Relaxed structures from a DFT study of an adlayer of BH on Ru(0001)

They can include metastable forms and reference structures, such as a clean host or a free molecule. Learned potentials proposed many of the starting structures, and made any amorphous part.

A slab (B17H17Ru64), relaxed in rev-vdW-DF2 with the first 32 atoms held:
98
Lattice="10.8425 0 0 -5.4212 9.3898 0 0 0 22.5" pbc="T T F"
Ru 0 1.565 6
Ru 2.711 1.565 6
Ru 5.421 1.565 6
Ru 8.132 1.565 6
Ru -1.355 3.912 6
Ru 1.355 3.912 6
Ru 4.066 3.912 6
Ru 6.777 3.912 6
Ru -2.711 6.26 6
Ru 0 6.26 6
Ru 2.711 6.26 6
Ru 5.421 6.26 6
Ru -4.066 8.607 6
Ru -1.355 8.607 6
Ru 1.355 8.607 6
Ru 4.066 8.607 6
Ru 1.355 0.783 8.138
Ru 4.066 0.783 8.138
Ru 6.777 0.783 8.138
Ru 9.487 0.783 8.138
Ru 0 3.13 8.138
Ru 2.711 3.13 8.138
Ru 5.421 3.13 8.138
Ru 8.132 3.13 8.138
Ru -1.355 5.477 8.138
Ru 1.355 5.477 8.138
Ru 4.066 5.477 8.138
Ru 6.777 5.477 8.138
Ru -2.711 7.825 8.138
Ru 0 7.825 8.138
Ru 2.711 7.825 8.138
Ru 5.421 7.825 8.138
Ru 0.01 1.568 10.232
Ru 2.709 1.56 10.244
Ru 5.425 1.56 10.245
Ru 8.13 1.567 10.219
Ru -1.35 3.915 10.227
Ru 4.066 3.909 10.246
Ru 6.782 3.908 10.205
Ru 5.428 6.248 10.22
Ru -2.702 6.258 10.227
Ru 2.706 6.257 10.247
Ru -4.053 8.606 10.232
Ru 1.356 8.6 10.246
Ru 4.073 8.604 10.219
Ru 1.357 3.916 10.261
Ru 0.023 6.269 10.284
Ru -1.349 8.6 10.26
Ru 1.337 0.773 12.435
Ru 6.778 0.76 12.425
Ru 9.484 0.787 12.403
Ru -0.027 3.123 12.431
Ru 5.406 3.122 12.362
Ru 8.106 3.123 12.416
Ru -1.369 5.47 12.429
Ru 4.046 5.489 12.425
Ru 6.76 5.457 12.417
Ru -2.732 7.808 12.432
Ru 2.732 7.837 12.419
Ru 5.424 7.82 12.403
Ru 4.07 0.794 12.528
Ru 2.722 3.129 12.532
Ru 1.37 5.465 12.591
Ru -0.004 7.844 12.595
B -0.05 1.541 13.928
B 8.149 1.592 13.916
B -1.415 3.916 13.929
B 6.74 3.884 13.905
B -2.729 6.197 13.93
B 5.457 6.244 13.916
B -4.105 8.565 13.929
B 4.157 8.651 13.916
B 2.601 1.494 14.002
B 4.25 2.458 13.985
B 1.175 3.821 14.019
B -0.088 6.202 14.001
B 2.823 6.441 13.986
B -1.518 8.492 14.02
B 1.567 8.604 13.985
B 5.447 0.227 14.08
B 2.915 4.604 14.084
H -0.062 1.534 15.122
H 8.114 1.562 15.111
H 4.493 2.595 15.145
H -1.432 3.892 15.124
H 6.684 3.854 15.1
H -2.762 6.201 15.124
H 5.413 6.235 15.111
H -4.122 8.565 15.122
H 4.153 8.655 15.109
H 5.46 0.564 15.227
H 2.436 1.398 15.184
H 1.023 3.705 15.2
H 3.215 4.446 15.231
H -0.084 6.207 15.198
H 2.84 6.642 15.164
H -1.697 8.421 15.201
H 1.748 8.523 15.164

A slab (B17H17Ru64), relaxed in rev-vdW-DF2 with the first 32 atoms held:
98
Lattice="10.8425 0 0 -5.4212 9.3898 0 0 0 22.5" pbc="T T F"
Ru 0 1.565 6
Ru 2.711 1.565 6
Ru 5.421 1.565 6
Ru 8.132 1.565 6
Ru -1.355 3.912 6
Ru 1.355 3.912 6
Ru 4.066 3.912 6
Ru 6.777 3.912 6
Ru -2.711 6.26 6
Ru 0 6.26 6
Ru 2.711 6.26 6
Ru 5.421 6.26 6
Ru -4.066 8.607 6
Ru -1.355 8.607 6
Ru 1.355 8.607 6
Ru 4.066 8.607 6
Ru 1.355 0.783 8.138
Ru 4.066 0.783 8.138
Ru 6.777 0.783 8.138
Ru 9.487 0.783 8.138
Ru 0 3.13 8.138
Ru 2.711 3.13 8.138
Ru 5.421 3.13 8.138
Ru 8.132 3.13 8.138
Ru -1.355 5.477 8.138
Ru 1.355 5.477 8.138
Ru 4.066 5.477 8.138
Ru 6.777 5.477 8.138
Ru -2.711 7.825 8.138
Ru 0 7.825 8.138
Ru 2.711 7.825 8.138
Ru 5.421 7.825 8.138
Ru 0.007 1.561 10.22
Ru 2.715 1.566 10.224
Ru 5.431 1.562 10.229
Ru 8.136 1.56 10.225
Ru -1.349 3.912 10.225
Ru 1.36 3.92 10.239
Ru 6.785 3.908 10.209
Ru -2.703 6.253 10.229
Ru -4.065 8.604 10.224
Ru 4.061 8.599 10.239
Ru 4.077 3.93 10.271
Ru 5.411 6.242 10.271
Ru -0.001 6.261 10.26
Ru 2.726 6.251 10.273
Ru -1.341 8.599 10.252
Ru 1.354 8.608 10.26
Ru 1.352 0.784 12.416
Ru 4.053 0.789 12.417
Ru 9.498 0.79 12.42
Ru -0.001 3.117 12.42
Ru 2.71 3.108 12.422
Ru 5.443 3.111 12.418
Ru 8.141 3.124 12.412
Ru 6.804 5.468 12.418
Ru -2.722 7.833 12.417
Ru 5.44 7.836 12.422
Ru 6.779 0.805 12.452
Ru -1.374 5.464 12.452
Ru 1.338 5.459 12.503
Ru 2.718 7.849 12.503
Ru 4.114 5.45 12.604
Ru -0.035 7.845 12.554
B 2.698 1.548 13.935
B 0.017 1.555 13.935
B 5.389 1.569 13.932
B 8.192 1.591 13.93
B -1.348 3.848 13.93
B 1.352 3.816 13.924
B 6.813 3.891 13.916
B -2.73 6.286 13.932
B -4.058 8.627 13.935
B -1.485 8.682 13.947
B 4.148 8.659 13.924
B 4.114 3.588 13.955
B -0.18 6.13 14.003
B 2.745 6.24 13.951
B 5.727 6.381 13.955
B 1.33 7.057 14.006
B 1.378 8.828 14.003
H 3.845 5.605 14.34
H 2.673 1.53 15.13
H 5.399 1.548 15.127
H 0.024 1.551 15.131
H 8.185 1.606 15.125
H -1.364 3.846 15.125
H 1.379 3.89 15.122
H 6.79 3.905 15.112
H -2.707 6.287 15.127
H 2.209 6.55 15.097
H -1.418 8.643 15.142
H 4.097 8.598 15.122
H -4.056 8.657 15.13
H 4.092 3.659 15.15
H -0.234 6.018 15.206
H 5.654 6.365 15.15
H 1.448 8.93 15.206

A slab (B18H18Ru64), relaxed in rev-vdW-DF2 with the first 32 atoms held:
100
Lattice="10.8425 0 0 -5.4212 9.3898 0 0 0 22.5" pbc="T T F"
Ru 0 1.565 6
Ru 2.711 1.565 6
Ru 5.421 1.565 6
Ru 8.132 1.565 6
Ru -1.355 3.912 6
Ru 1.355 3.912 6
Ru 4.066 3.912 6
Ru 6.777 3.912 6
Ru -2.711 6.26 6
Ru 0 6.26 6
Ru 2.711 6.26 6
Ru 5.421 6.26 6
Ru -4.066 8.607 6
Ru -1.355 8.607 6
Ru 1.355 8.607 6
Ru 4.066 8.607 6
Ru 1.355 0.783 8.138
Ru 4.066 0.783 8.138
Ru 6.777 0.783 8.138
Ru 9.487 0.783 8.138
Ru 0 3.13 8.138
Ru 2.711 3.13 8.138
Ru 5.421 3.13 8.138
Ru 8.132 3.13 8.138
Ru -1.355 5.477 8.138
Ru 1.355 5.477 8.138
Ru 4.066 5.477 8.138
Ru 6.777 5.477 8.138
Ru -2.711 7.825 8.138
Ru 0 7.825 8.138
Ru 2.711 7.825 8.138
Ru 5.421 7.825 8.138
Ru 0.002 1.565 10.215
Ru 2.719 1.567 10.216
Ru -1.36 3.902 10.24
Ru 1.359 3.925 10.248
Ru 4.078 3.902 10.24
Ru 6.781 3.903 10.241
Ru -2.702 6.258 10.21
Ru 5.422 6.259 10.211
Ru -4.062 8.603 10.201
Ru -1.332 8.598 10.24
Ru 4.05 8.597 10.243
Ru 5.43 1.567 10.258
Ru 8.132 1.566 10.257
Ru 0.014 6.262 10.269
Ru 2.705 6.262 10.268
Ru 1.359 8.606 10.291
Ru 1.355 0.778 12.379
Ru 4.035 0.771 12.402
Ru 9.518 0.771 12.401
Ru 0.007 3.122 12.413
Ru 2.704 3.121 12.413
Ru -1.376 5.468 12.406
Ru 4.087 5.467 12.403
Ru 6.777 5.505 12.38
Ru -2.718 7.832 12.387
Ru 5.431 7.833 12.386
Ru 6.776 0.818 12.546
Ru 5.42 3.138 12.552
Ru 8.136 3.136 12.558
Ru 1.355 5.468 12.589
Ru -0.005 7.817 12.598
Ru 2.714 7.815 12.598
B 0.081 1.556 13.909
B 2.642 1.557 13.908
B -1.257 3.911 13.942
B 3.984 3.91 13.94
B -2.727 6.319 13.889
B 5.449 6.316 13.887
B -4.06 8.617 13.902
B -1.467 8.615 13.945
B 4.19 8.612 13.943
B 5.169 1.464 13.996
B 8.392 1.466 13.996
B 1.362 3.797 13.964
B 6.781 4.213 14.002
B -0.258 6.095 14.035
B 2.972 6.095 14.032
B 6.778 2.382 14.137
B 1.363 8.806 14.082
B 1.355 6.995 14.171
H 0.08 1.543 15.102
H 2.637 1.542 15.102
H -1.299 3.877 15.136
H 4.019 3.877 15.134
H -2.752 6.334 15.081
H 5.466 6.333 15.079
H -4.062 8.619 15.096
H -1.492 8.617 15.14
H 4.206 8.613 15.138
H 4.932 1.339 15.16
H 8.625 1.34 15.16
H 1.361 3.81 15.16
H 6.781 4.469 15.169
H -0.484 5.997 15.204
H 3.196 5.997 15.202
H 1.363 9.135 15.233
H 6.777 2.341 15.331
H 1.356 7.006 15.366

A slab (B18H18Ru64), relaxed in rev-vdW-DF2 with the first 32 atoms held:
100
Lattice="10.8425 0 0 -5.4212 9.3898 0 0 0 22.5" pbc="T T F"
Ru 0 1.565 6
Ru 2.711 1.565 6
Ru 5.421 1.565 6
Ru 8.132 1.565 6
Ru -1.355 3.912 6
Ru 1.355 3.912 6
Ru 4.066 3.912 6
Ru 6.777 3.912 6
Ru -2.711 6.26 6
Ru 0 6.26 6
Ru 2.711 6.26 6
Ru 5.421 6.26 6
Ru -4.066 8.607 6
Ru -1.355 8.607 6
Ru 1.355 8.607 6
Ru 4.066 8.607 6
Ru 1.355 0.783 8.138
Ru 4.066 0.783 8.138
Ru 6.777 0.783 8.138
Ru 9.487 0.783 8.138
Ru 0 3.13 8.138
Ru 2.711 3.13 8.138
Ru 5.421 3.13 8.138
Ru 8.132 3.13 8.138
Ru -1.355 5.477 8.138
Ru 1.355 5.477 8.138
Ru 4.066 5.477 8.138
Ru 6.777 5.477 8.138
Ru -2.711 7.825 8.138
Ru 0 7.825 8.138
Ru 2.711 7.825 8.138
Ru 5.421 7.825 8.138
Ru 8.136 1.568 10.216
Ru -1.338 3.902 10.246
Ru 6.766 3.901 10.246
Ru -2.706 6.274 10.246
Ru -0.001 6.255 10.216
Ru 2.716 6.252 10.205
Ru 5.43 6.255 10.215
Ru 1.355 8.607 10.206
Ru 4.076 8.607 10.205
Ru 0.011 1.575 10.254
Ru 2.714 1.563 10.302
Ru 5.418 1.573 10.254
Ru 1.352 3.898 10.254
Ru 4.075 3.898 10.255
Ru -4.049 8.607 10.255
Ru -1.364 8.606 10.253
Ru 6.797 0.772 12.391
Ru 9.469 0.772 12.393
Ru 8.131 3.135 12.411
Ru -1.36 5.476 12.411
Ru 1.355 5.498 12.393
Ru 4.067 5.499 12.395
Ru 6.779 5.476 12.41
Ru 0.019 7.812 12.391
Ru 2.712 7.824 12.373
Ru 5.403 7.813 12.395
Ru 1.333 0.77 12.574
Ru 4.089 0.769 12.575
Ru -0.003 3.132 12.58
Ru 5.423 3.132 12.582
Ru 2.71 3.156 12.574
Ru -2.711 7.823 12.582
B 8.14 1.576 13.897
B -0.005 6.248 13.897
B 5.445 6.246 13.9
B 2.716 6.309 13.892
B 1.407 8.578 13.889
B 4.027 8.578 13.892
B -0.23 1.448 14.011
B 5.658 1.45 14.009
B -1.463 3.975 13.963
B 6.894 3.976 13.963
B 1.341 4.17 14.011
B 4.088 4.168 14.012
B -2.707 6.126 13.963
B -4.276 8.46 14.012
B -1.138 8.46 14.009
B 2.712 0.079 14.103
B 1.419 2.311 14.106
B 3.998 2.306 14.103
H 8.134 1.569 15.089
H -0.003 6.255 15.089
H 2.713 6.346 15.084
H 5.432 6.254 15.093
H 1.433 8.563 15.082
H 3.993 8.562 15.084
H -0.421 1.348 15.188
H 5.847 1.351 15.185
H -1.422 3.951 15.158
H 6.848 3.951 15.157
H 1.333 4.386 15.188
H 4.095 4.384 15.188
H -2.709 6.179 15.157
H -4.46 8.346 15.188
H -0.957 8.345 15.185
H 2.712 0.313 15.273
H 1.627 2.191 15.274
H 3.796 2.189 15.273

A slab (B18H18Ru64), relaxed in rev-vdW-DF2 with the first 32 atoms held:
100
Lattice="10.8425 0 0 -5.4212 9.3898 0 0 0 22.5" pbc="T T F"
Ru 0 1.565 6
Ru 2.711 1.565 6
Ru 5.421 1.565 6
Ru 8.132 1.565 6
Ru -1.355 3.912 6
Ru 1.355 3.912 6
Ru 4.066 3.912 6
Ru 6.777 3.912 6
Ru -2.711 6.26 6
Ru 0 6.26 6
Ru 2.711 6.26 6
Ru 5.421 6.26 6
Ru -4.066 8.607 6
Ru -1.355 8.607 6
Ru 1.355 8.607 6
Ru 4.066 8.607 6
Ru 1.355 0.783 8.138
Ru 4.066 0.783 8.138
Ru 6.777 0.783 8.138
Ru 9.487 0.783 8.138
Ru 0 3.13 8.138
Ru 2.711 3.13 8.138
Ru 5.421 3.13 8.138
Ru 8.132 3.13 8.138
Ru -1.355 5.477 8.138
Ru 1.355 5.477 8.138
Ru 4.066 5.477 8.138
Ru 6.777 5.477 8.138
Ru -2.711 7.825 8.138
Ru 0 7.825 8.138
Ru 2.711 7.825 8.138
Ru 5.421 7.825 8.138
Ru 0 1.56 10.216
Ru 2.716 1.556 10.205
Ru 5.431 1.56 10.215
Ru 8.137 1.579 10.246
Ru 1.355 3.913 10.206
Ru 4.076 3.912 10.205
Ru 2.715 6.262 10.216
Ru 1.345 8.596 10.246
Ru 4.084 8.597 10.247
Ru -1.364 3.911 10.253
Ru 6.794 3.912 10.255
Ru -2.707 6.258 10.302
Ru -0.003 6.268 10.253
Ru 5.433 6.27 10.254
Ru -4.069 8.592 10.254
Ru -1.346 8.593 10.255
Ru 1.356 0.803 12.394
Ru 4.068 0.804 12.396
Ru 6.78 0.78 12.411
Ru 9.483 0.781 12.412
Ru 0.019 3.117 12.392
Ru 2.712 3.129 12.373
Ru 5.403 3.117 12.395
Ru 1.376 5.467 12.392
Ru 4.049 5.467 12.394
Ru 2.71 7.829 12.412
Ru 8.132 3.127 12.582
Ru -1.332 5.464 12.575
Ru 6.754 5.465 12.574
Ru 0.002 7.826 12.582
Ru 5.419 7.826 12.581
Ru -2.711 7.851 12.574
B -0.005 1.554 13.898
B 2.717 1.613 13.891
B 5.444 1.552 13.901
B 1.407 3.883 13.889
B 4.027 3.882 13.891
B 2.718 6.269 13.898
B 8.136 1.43 13.964
B -1.137 3.764 14.009
B 6.567 3.765 14.012
B 0.237 6.145 14.009
B 5.192 6.142 14.012
B 1.474 8.671 13.964
B 3.956 8.671 13.964
B -4.078 8.865 14.012
B -1.333 8.862 14.012
B -2.709 4.775 14.103
B -4.001 7.005 14.106
B -1.424 7.001 14.103
H 0 1.561 15.09
H 5.43 1.56 15.094
H 2.714 1.65 15.084
H 1.433 3.867 15.082
H 3.994 3.867 15.084
H 2.714 6.262 15.09
H 8.134 1.484 15.159
H -0.958 3.651 15.186
H 6.384 3.652 15.188
H 0.425 6.047 15.186
H 5.001 6.041 15.188
H 1.426 8.646 15.159
H 4 8.646 15.159
H -4.086 9.081 15.188
H -1.326 9.078 15.188
H -2.708 5.007 15.273
H -3.792 6.884 15.274
H -1.624 6.883 15.272

A slab (B18H18Ru64), relaxed in rev-vdW-DF2 with the first 32 atoms held:
100
Lattice="10.8425 0 0 -5.4212 9.3898 0 0 0 22.5" pbc="T T F"
Ru 0 1.565 6
Ru 2.711 1.565 6
Ru 5.421 1.565 6
Ru 8.132 1.565 6
Ru -1.355 3.912 6
Ru 1.355 3.912 6
Ru 4.066 3.912 6
Ru 6.777 3.912 6
Ru -2.711 6.26 6
Ru 0 6.26 6
Ru 2.711 6.26 6
Ru 5.421 6.26 6
Ru -4.066 8.607 6
Ru -1.355 8.607 6
Ru 1.355 8.607 6
Ru 4.066 8.607 6
Ru 1.355 0.783 8.138
Ru 4.066 0.783 8.138
Ru 6.777 0.783 8.138
Ru 9.487 0.783 8.138
Ru 0 3.13 8.138
Ru 2.711 3.13 8.138
Ru 5.421 3.13 8.138
Ru 8.132 3.13 8.138
Ru -1.355 5.477 8.138
Ru 1.355 5.477 8.138
Ru 4.066 5.477 8.138
Ru 6.777 5.477 8.138
Ru -2.711 7.825 8.138
Ru 0 7.825 8.138
Ru 2.711 7.825 8.138
Ru 5.421 7.825 8.138
Ru 5.433 1.554 10.244
Ru 8.129 1.551 10.244
Ru -1.349 3.902 10.209
Ru 1.365 3.905 10.239
Ru 6.771 3.909 10.221
Ru -2.708 6.261 10.206
Ru 0.016 6.262 10.209
Ru 5.425 6.259 10.237
Ru -1.352 8.613 10.216
Ru 1.355 8.612 10.229
Ru 0.013 1.553 10.251
Ru 2.695 1.576 10.278
Ru 4.066 3.907 10.253
Ru 2.725 6.257 10.256
Ru -4.068 8.615 10.254
Ru 4.074 8.611 10.277
Ru 4.065 0.782 12.416
Ru -0.015 3.145 12.409
Ru 5.431 3.122 12.418
Ru 8.128 3.147 12.387
Ru -1.351 5.478 12.372
Ru 1.354 5.451 12.416
Ru 6.799 5.47 12.391
Ru -2.688 7.812 12.389
Ru -0.004 7.807 12.393
Ru 2.712 7.838 12.443
Ru 9.482 0.789 12.55
Ru 4.074 5.482 12.528
Ru 1.353 0.77 12.588
Ru 6.778 0.767 12.556
Ru 2.712 3.154 12.582
Ru 5.437 7.812 12.562
B 6.794 3.928 13.896
B -1.392 3.972 13.89
B -2.645 6.227 13.891
B -0.016 6.24 13.89
B -1.344 8.61 13.896
B 2.817 1.53 13.997
B 5.35 1.565 13.951
B -0.02 1.766 14.002
B 8.102 1.799 13.994
B 4.231 3.798 14.015
B 1.156 3.901 13.982
B 5.602 6.168 13.989
B 3.936 7.075 14.006
B 1.174 8.426 13.983
B -3.825 8.484 14.005
B 2.687 4.937 14.068
B 2.784 9.307 14.066
B 5.335 9.304 14.105
H 5.387 1.555 15.146
H 6.816 3.933 15.088
H -1.411 3.991 15.083
H -2.634 6.219 15.084
H -0.021 6.206 15.084
H -1.327 8.58 15.088
H 2.791 1.53 15.193
H -0.058 1.968 15.18
H 8.09 2.008 15.17
H 4.392 3.745 15.199
H 0.982 3.836 15.161
H 2.661 5.263 15.217
H 5.755 6.061 15.171
H 3.747 7.173 15.178
H 1.001 8.312 15.162
H -3.649 8.383 15.183
H 3 9.22 15.235
H 5.113 9.153 15.268

A slab (B22H22Ru64), relaxed in rev-vdW-DF2 with the first 32 atoms held:
108
Lattice="10.8425 0 0 -5.4212 9.3898 0 0 0 22.5" pbc="T T F"
Ru 0 1.565 6
Ru 2.711 1.565 6
Ru 5.421 1.565 6
Ru 8.132 1.565 6
Ru -1.355 3.912 6
Ru 1.355 3.912 6
Ru 4.066 3.912 6
Ru 6.777 3.912 6
Ru -2.711 6.26 6
Ru 0 6.26 6
Ru 2.711 6.26 6
Ru 5.421 6.26 6
Ru -4.066 8.607 6
Ru -1.355 8.607 6
Ru 1.355 8.607 6
Ru 4.066 8.607 6
Ru 1.355 0.783 8.138
Ru 4.066 0.783 8.138
Ru 6.777 0.783 8.138
Ru 9.487 0.783 8.138
Ru 0 3.13 8.138
Ru 2.711 3.13 8.138
Ru 5.421 3.13 8.138
Ru 8.132 3.13 8.138
Ru -1.355 5.477 8.138
Ru 1.355 5.477 8.138
Ru 4.066 5.477 8.138
Ru 6.777 5.477 8.138
Ru -2.711 7.825 8.138
Ru 0 7.825 8.138
Ru 2.711 7.825 8.138
Ru 5.421 7.825 8.138
Ru 0.003 1.556 10.25
Ru 2.713 1.579 10.249
Ru 8.127 1.568 10.222
Ru -1.356 3.896 10.214
Ru -2.737 6.246 10.21
Ru 0.03 6.243 10.212
Ru 5.41 6.251 10.249
Ru -4.09 8.621 10.22
Ru -1.356 8.637 10.21
Ru 1.369 8.616 10.214
Ru 5.425 1.577 10.274
Ru 1.377 3.91 10.253
Ru 4.069 3.91 10.326
Ru 6.768 3.903 10.274
Ru 2.724 6.242 10.253
Ru 4.075 8.61 10.25
Ru -1.355 5.5 12.326
Ru -2.703 7.82 12.323
Ru -0.02 7.813 12.326
Ru 1.349 0.747 12.527
Ru 6.778 0.736 12.488
Ru 4.063 0.754 12.497
Ru 9.451 0.803 12.523
Ru -0.018 3.15 12.494
Ru 8.173 3.152 12.488
Ru 1.348 5.482 12.508
Ru 6.799 5.494 12.497
Ru 2.684 7.83 12.495
Ru 5.449 7.848 12.527
Ru 2.654 3.12 12.717
Ru 4.046 5.531 12.717
Ru 5.486 3.093 12.752
B -1.335 4.178 13.921
B -2.584 6.347 13.853
B -0.12 6.329 13.86
B -3.868 8.493 13.938
B -1.367 8.454 13.853
B 1.136 8.457 13.921
B 10.755 0.05 14.001
B 5.483 1.153 14.025
B 7.889 1.705 14.01
B -1.207 2.311 14.036
B 7.164 4.065 14.025
B 2.816 9.279 14.036
B 2.69 1.257 14.085
B 1.078 2.184 14.062
B 4.06 2.361 14.058
B 1.069 4.054 14.061
B 5.407 4.693 14.058
B 2.444 6.437 14.061
B 5.677 6.432 14.085
B 4.069 7.364 14.062
B 2.797 4.645 14.168
B 5.272 3.216 15.049
H -2.597 6.333 15.047
H -1.362 8.472 15.047
H -1.331 4.376 15.096
H -0.13 6.335 15.053
H -3.697 8.394 15.116
H 0.966 8.354 15.096
H 10.626 0.125 15.185
H 5.54 0.908 15.193
H 7.631 1.854 15.167
H 0.954 2.095 15.248
H -1.097 2.209 15.221
H 7.404 4.138 15.193
H 0.831 4.23 15.221
H 2.173 6.555 15.221
H 4.083 7.516 15.248
H 2.96 9.235 15.221
H 2.759 0.989 15.258
H 4.045 2.788 15.32
H 3.007 4.524 15.345
H 5.03 4.492 15.32
H 5.944 6.506 15.258
H 5.902 2.852 15.987

A slab (B22H22Ru64), relaxed in rev-vdW-DF2 with the first 32 atoms held:
108
Lattice="10.8425 0 0 -5.4212 9.3898 0 0 0 22.5" pbc="T T F"
Ru 0 1.565 6
Ru 2.711 1.565 6
Ru 5.421 1.565 6
Ru 8.132 1.565 6
Ru -1.355 3.912 6
Ru 1.355 3.912 6
Ru 4.066 3.912 6
Ru 6.777 3.912 6
Ru -2.711 6.26 6
Ru 0 6.26 6
Ru 2.711 6.26 6
Ru 5.421 6.26 6
Ru -4.066 8.607 6
Ru -1.355 8.607 6
Ru 1.355 8.607 6
Ru 4.066 8.607 6
Ru 1.355 0.783 8.138
Ru 4.066 0.783 8.138
Ru 6.777 0.783 8.138
Ru 9.487 0.783 8.138
Ru 0 3.13 8.138
Ru 2.711 3.13 8.138
Ru 5.421 3.13 8.138
Ru 8.132 3.13 8.138
Ru -1.355 5.477 8.138
Ru 1.355 5.477 8.138
Ru 4.066 5.477 8.138
Ru 6.777 5.477 8.138
Ru -2.711 7.825 8.138
Ru 0 7.825 8.138
Ru 2.711 7.825 8.138
Ru 5.421 7.825 8.138
Ru 0 1.563 10.248
Ru 8.126 1.564 10.22
Ru -1.352 3.893 10.213
Ru 1.375 3.907 10.245
Ru 0.03 6.24 10.21
Ru 5.414 6.247 10.249
Ru -2.732 6.254 10.21
Ru -4.087 8.619 10.215
Ru -1.358 8.64 10.214
Ru 1.365 8.616 10.215
Ru 4.069 8.61 10.244
Ru 2.715 1.579 10.257
Ru 5.421 1.589 10.299
Ru 4.076 3.905 10.337
Ru 6.767 3.91 10.258
Ru 2.726 6.241 10.252
Ru -1.357 5.494 12.323
Ru -2.702 7.82 12.33
Ru -0.025 7.807 12.329
Ru 1.335 0.747 12.502
Ru 6.768 0.728 12.487
Ru 4.058 0.764 12.537
Ru 9.448 0.794 12.522
Ru 8.185 3.132 12.452
Ru -0.014 3.157 12.511
Ru 1.345 5.471 12.475
Ru 6.799 5.508 12.492
Ru 2.671 7.819 12.493
Ru 5.435 7.855 12.502
Ru 2.676 3.103 12.738
Ru 4.029 5.525 12.732
Ru 5.467 3.063 12.824
B 7.102 4.013 13.902
B -1.375 4.17 13.92
B -2.573 6.339 13.855
B -0.103 6.303 13.853
B -3.888 8.487 13.921
B -1.358 8.452 13.871
B 1.121 8.455 13.924
B 10.753 0.051 13.993
B 7.931 1.665 13.981
B -1.174 2.295 14.035
B 5.408 4.758 14.047
B 2.434 6.392 14.042
B 2.813 9.252 14.039
B 2.65 1.159 14.086
B 5.487 1.183 14.056
B 1.101 2.194 14.061
B 1.127 4.058 14.06
B 5.686 6.491 14.062
B 4.046 7.363 14.052
B 4.022 2.358 14.188
B 2.9 4.579 14.233
H -0.115 6.306 15.046
H 7.676 1.821 15.138
B 5.99 3.531 15.108
H -1.408 4.365 15.101
H -2.595 6.317 15.051
H 0.966 8.344 15.102
H -3.723 8.374 15.097
H -1.353 8.43 15.065
H 10.622 0.119 15.178
H 2.67 0.843 15.237
H 5.579 0.949 15.222
H 0.968 2.096 15.245
H -1.077 2.206 15.222
H 7.287 3.963 15.193
H 0.883 4.248 15.218
H 2.179 6.488 15.208
H 5.97 6.58 15.226
H 4.074 7.497 15.239
H 2.964 9.214 15.223
H 3.951 2.529 15.368
H 3.123 4.484 15.409
H 5.287 4.612 15.376
H 5.916 2.898 16.106

A slab (B22H22Ru64), relaxed in rev-vdW-DF2 with the first 32 atoms held:
108
Lattice="10.8425 0 0 -5.4212 9.3898 0 0 0 22.5" pbc="T T F"
Ru 0 1.565 6
Ru 2.711 1.565 6
Ru 5.421 1.565 6
Ru 8.132 1.565 6
Ru -1.355 3.912 6
Ru 1.355 3.912 6
Ru 4.066 3.912 6
Ru 6.777 3.912 6
Ru -2.711 6.26 6
Ru 0 6.26 6
Ru 2.711 6.26 6
Ru 5.421 6.26 6
Ru -4.066 8.607 6
Ru -1.355 8.607 6
Ru 1.355 8.607 6
Ru 4.066 8.607 6
Ru 1.355 0.783 8.138
Ru 4.066 0.783 8.138
Ru 6.777 0.783 8.138
Ru 9.487 0.783 8.138
Ru 0 3.13 8.138
Ru 2.711 3.13 8.138
Ru 5.421 3.13 8.138
Ru 8.132 3.13 8.138
Ru -1.355 5.477 8.138
Ru 1.355 5.477 8.138
Ru 4.066 5.477 8.138
Ru 6.777 5.477 8.138
Ru -2.711 7.825 8.138
Ru 0 7.825 8.138
Ru 2.711 7.825 8.138
Ru 5.421 7.825 8.138
Ru -0.001 1.548 10.214
Ru -1.381 3.898 10.21
Ru 1.385 3.895 10.212
Ru 6.765 3.903 10.249
Ru -2.735 6.273 10.22
Ru 0 6.29 10.209
Ru 2.724 6.268 10.214
Ru -4.062 8.598 10.25
Ru -1.354 8.622 10.249
Ru 4.061 8.61 10.222
Ru 2.734 1.562 10.254
Ru 5.425 1.563 10.327
Ru 8.124 1.556 10.274
Ru 4.08 3.895 10.253
Ru 5.431 6.262 10.251
Ru 1.359 8.619 10.275
Ru 0 3.154 12.325
Ru -1.348 5.473 12.322
Ru 1.335 5.467 12.326
Ru 1.338 0.804 12.494
Ru 9.529 0.806 12.485
Ru 2.704 3.135 12.508
Ru 8.155 3.147 12.498
Ru 4.039 5.483 12.495
Ru 6.804 5.5 12.527
Ru -2.717 7.79 12.527
Ru -0.003 7.797 12.497
Ru 2.713 7.778 12.486
Ru 5.386 7.846 12.524
Ru 4.01 0.773 12.72
Ru 5.401 3.184 12.72
Ru 6.842 0.745 12.755
B 0.02 1.831 13.919
B -1.229 4 13.852
B 1.238 3.982 13.86
B -2.513 6.146 13.937
B -0.013 6.109 13.851
B 2.491 6.108 13.921
B 8.522 1.718 14.024
B 4.172 6.932 14.038
B 6.688 7.092 14.001
B 1.418 8.194 14.024
B 3.827 8.748 14.007
B -5.269 9.353 14.037
B 5.416 0.013 14.06
B 2.423 1.708 14.062
B 6.763 2.345 14.059
B 3.797 4.091 14.063
B 7.034 4.085 14.086
B 5.424 5.012 14.062
B -1.376 8.298 14.085
B -2.987 9.228 14.062
B 4.15 2.299 14.17
H -1.242 3.987 15.047
H -0.008 6.126 15.046
B 6.627 0.868 15.051
H 0.023 2.028 15.095
H 1.224 3.987 15.053
H -2.342 6.047 15.115
H 2.321 6.009 15.097
H 8.761 1.792 15.192
H 2.184 1.884 15.221
H 3.525 4.207 15.223
H 5.438 5.164 15.248
H 4.321 6.883 15.222
H 6.562 7.166 15.186
H 1.474 7.952 15.192
H 3.568 8.898 15.164
H -3.111 9.137 15.248
H -5.158 9.251 15.222
H 5.401 0.441 15.322
H 6.387 2.145 15.321
H 4.356 2.181 15.348
H 7.301 4.159 15.259
H -1.31 8.027 15.258
H 7.26 0.503 15.986
